Relaxed structures from a DFT study of the asymmetric 48.9° grain boundary (1 -4 0)/(-10 -2 7) (Σ51) in bcc W

They can include metastable forms and reference structures, such as a clean host or a free molecule. Learned potentials proposed many of the starting structures, and made any amorphous part.

A form of the boundary (W245), relaxed in r2SCAN:
245
Lattice="9.507 0 0.0007 0 13.0661 0.0041 -0.215 2.7808 32.0188" pbc="T T T"
W 4.754 6.533 0
W 7.92 6.533 0.002
W 0.002 1.53 0.385
W 3.175 1.535 0.374
W 6.335 1.531 0.386
W 1.584 9.618 0.763
W 4.754 9.614 0.776
W 7.916 9.617 0.779
W 0.004 4.606 1.15
W 6.341 4.607 1.144
W 3.173 4.603 1.152
W 1.593 12.686 1.546
W 7.916 12.687 1.543
W 4.753 12.682 1.558
W -0.006 7.696 1.911
W 3.169 7.693 1.911
W 6.335 7.698 1.906
W 1.596 2.687 2.305
W 4.755 2.685 2.321
W 7.921 2.692 2.293
W -0.006 10.78 2.672
W 3.179 10.768 2.701
W 6.33 10.765 2.725
W 1.584 5.763 3.046
W 4.762 5.759 3.045
W 7.925 5.757 3.049
W 0.001 0.784 3.438
W 3.178 0.784 3.469
W 6.317 0.772 3.479
W 1.583 8.857 3.781
W 7.903 8.859 3.847
W 4.751 8.855 3.866
W 0.029 3.843 4.226
W 3.184 3.842 4.244
W 6.326 3.851 4.206
W 1.602 11.922 4.608
W 7.887 11.924 4.622
W 4.76 11.876 4.687
W 3.166 6.866 4.909
W 6.315 6.904 4.901
W 9.435 6.93 4.96
W 7.936 1.952 5.285
W 1.612 1.97 5.432
W 4.722 1.961 5.445
W 0.027 10.069 5.674
W 3.157 10.006 5.81
W 6.381 9.914 5.95
W 1.665 4.966 6.129
W 8.009 4.989 6.084
W 4.736 5.031 6.228
W 0.021 13.082 6.398
W 3.141 13.053 6.488
W 1.571 7.999 6.589
W 6.216 13.094 6.563
W 4.586 7.956 6.85
W 6.401 3.25 7.175
W 0.12 3.24 7.418
W 6.991 6.987 7.49
W 8.013 11.351 7.71
W 4.819 10.925 7.946
W 7.952 1.253 8.034
W 0.094 6.265 8.037
W 8.898 8.872 7.962
W 1.599 11.243 8.041
W 1.353 1.026 8.39
W 3.425 3.188 8.362
W 2.843 5.937 8.457
W 2.471 8.795 8.715
W 3.904 13.508 8.939
W 5.422 5.472 9.137
W 4.994 8.27 9.354
W 5.868 2.64 9.536
W 6.407 12.99 9.647
W 8.056 4.99 9.79
W 6.915 10.326 9.783
W 7.565 7.708 9.929
W 9.135 12.71 10.125
W 8.621 2.37 10.186
W 0.162 10.077 10.277
W 1.226 4.68 10.415
W 0.712 7.365 10.432
W 1.774 2.032 10.696
W 2.274 12.357 10.78
W 2.828 9.742 11.019
W 3.828 4.296 11.071
W 3.339 6.973 11.061
W 4.361 1.573 11.354
W 4.867 11.929 11.487
W 5.965 6.542 11.724
W 5.444 9.272 11.711
W 6.481 3.902 11.833
W 7.026 1.178 12.02
W 7.561 11.575 12.133
W 8.623 6.174 12.334
W 8.104 8.88 12.272
W 9.15 3.526 12.466
W 0.164 13.871 12.616
W 0.684 11.207 12.732
W 1.75 5.807 12.947
W 1.221 8.511 12.866
W 2.272 3.137 13.096
W 2.787 13.502 13.248
W 3.317 10.819 13.419
W 3.852 8.109 13.529
W 4.372 5.417 13.611
W 4.906 2.74 13.745
W 5.432 13.111 13.909
W 5.976 10.427 14.068
W 6.505 7.722 14.165
W 7.028 5.04 14.262
W 7.554 2.355 14.409
W 8.083 12.729 14.546
W 8.62 10.046 14.682
W 9.146 7.347 14.788
W 0.16 4.662 14.906
W 0.686 1.972 15.036
W 1.209 12.35 15.185
W 1.741 9.66 15.306
W 2.263 6.966 15.417
W 2.797 4.274 15.534
W 3.325 1.589 15.685
W 3.853 11.966 15.832
W 4.382 9.276 15.962
W 4.912 6.581 16.056
W 5.441 3.891 16.186
W 5.969 14.268 16.332
W 6.497 11.583 16.484
W 7.031 8.891 16.601
W 7.554 6.197 16.712
W 8.085 3.507 16.833
W 8.608 13.885 16.982
W 9.134 11.195 17.112
W 0.149 8.51 17.23
W 0.675 5.811 17.336
W 1.211 3.128 17.472
W 1.74 13.502 17.609
W 2.266 10.817 17.756
W 2.789 8.135 17.852
W 3.319 5.43 17.95
W 3.862 2.745 18.108
W 4.388 13.117 18.273
W 4.922 10.44 18.407
W 5.443 7.748 18.489
W 5.977 5.038 18.599
W 6.508 2.355 18.77
W 7.023 12.72 18.922
W 7.544 10.05 19.071
W 8.073 7.346 19.152
W 8.611 4.65 19.286
W 9.13 1.986 19.402
W 0.144 12.331 19.552
W 1.19 6.977 19.746
W 0.671 9.683 19.683
W 1.733 4.282 19.884
W 2.269 14.679 19.998
W 2.814 11.955 20.185
W 3.851 6.585 20.307
W 3.33 9.315 20.294
W 4.427 3.928 20.531
W 4.933 14.284 20.664
W 5.466 11.561 20.947
W 6.467 6.115 20.999
W 5.955 8.884 20.957
W 7.02 3.5 21.238
W 7.52 13.825 21.322
W 8.582 8.492 21.586
W 8.069 11.177 21.603
W 9.132 5.78 21.741
W 0.673 13.487 21.832
W 0.159 3.147 21.893
W 1.73 8.148 22.089
W 2.379 5.531 22.235
W 1.239 10.867 22.228
W 2.887 2.867 22.371
W 3.426 13.217 22.482
W 4.3 7.587 22.664
W 3.872 10.384 22.881
W 5.39 2.349 23.079
W 6.824 7.062 23.303
W 6.452 9.92 23.561
W 7.941 14.831 23.628
W 5.869 12.669 23.656
W 7.695 4.614 23.977
W 9.201 9.592 23.981
W 1.342 14.604 23.984
W 4.475 4.932 24.072
W 0.396 6.985 24.056
W 1.281 4.506 24.308
W 2.304 8.87 24.528
W 9.174 12.617 24.6
W 2.893 12.607 24.843
W 4.708 7.901 25.168
W 7.723 7.858 25.429
W 3.078 2.763 25.455
W 6.154 2.804 25.53
W 9.274 2.775 25.62
W 4.558 10.825 25.79
W 1.285 10.868 25.934
W 7.629 10.891 25.889
W 2.913 5.943 26.068
W 6.138 5.851 26.208
W 9.268 5.788 26.344
W 4.573 13.896 26.573
W 7.683 13.887 26.585
W 1.359 13.905 26.733
W -0.141 8.927 27.058
W 2.98 8.953 27.117
W 6.128 8.991 27.108
W 4.534 3.981 27.331
W 1.407 3.933 27.396
W 7.692 3.935 27.41
W 2.968 12.005 27.812
W 6.111 12.015 27.774
W 9.266 12.014 27.792
W 1.391 6.998 28.17
W 4.544 7.002 28.152
W 7.712 7 28.237
W 2.977 15.085 28.539
W 6.117 15.073 28.549
W 9.294 15.073 28.58
W 1.369 10.1 28.969
W 4.532 10.098 28.973
W 7.71 10.094 28.972
W 2.964 5.092 29.293
W 6.116 5.089 29.316
W 9.3 5.077 29.346
W 1.373 13.165 29.725
W 4.54 13.172 29.697
W 7.698 13.17 29.713
W 2.959 8.159 30.111
W 6.126 8.164 30.107
W 9.301 8.161 30.106
W 1.379 3.17 30.475
W 4.541 3.175 30.46
W 7.701 3.171 30.472
W 2.953 11.25 30.874
W 6.121 11.254 30.866
W 9.291 11.251 30.868
W 1.378 6.24 31.239
W 4.541 6.242 31.241
W 7.71 6.239 31.255
W 2.959 14.326 31.632
W 6.119 14.322 31.644
W 9.292 14.327 31.633
W 1.374 9.324 32.016
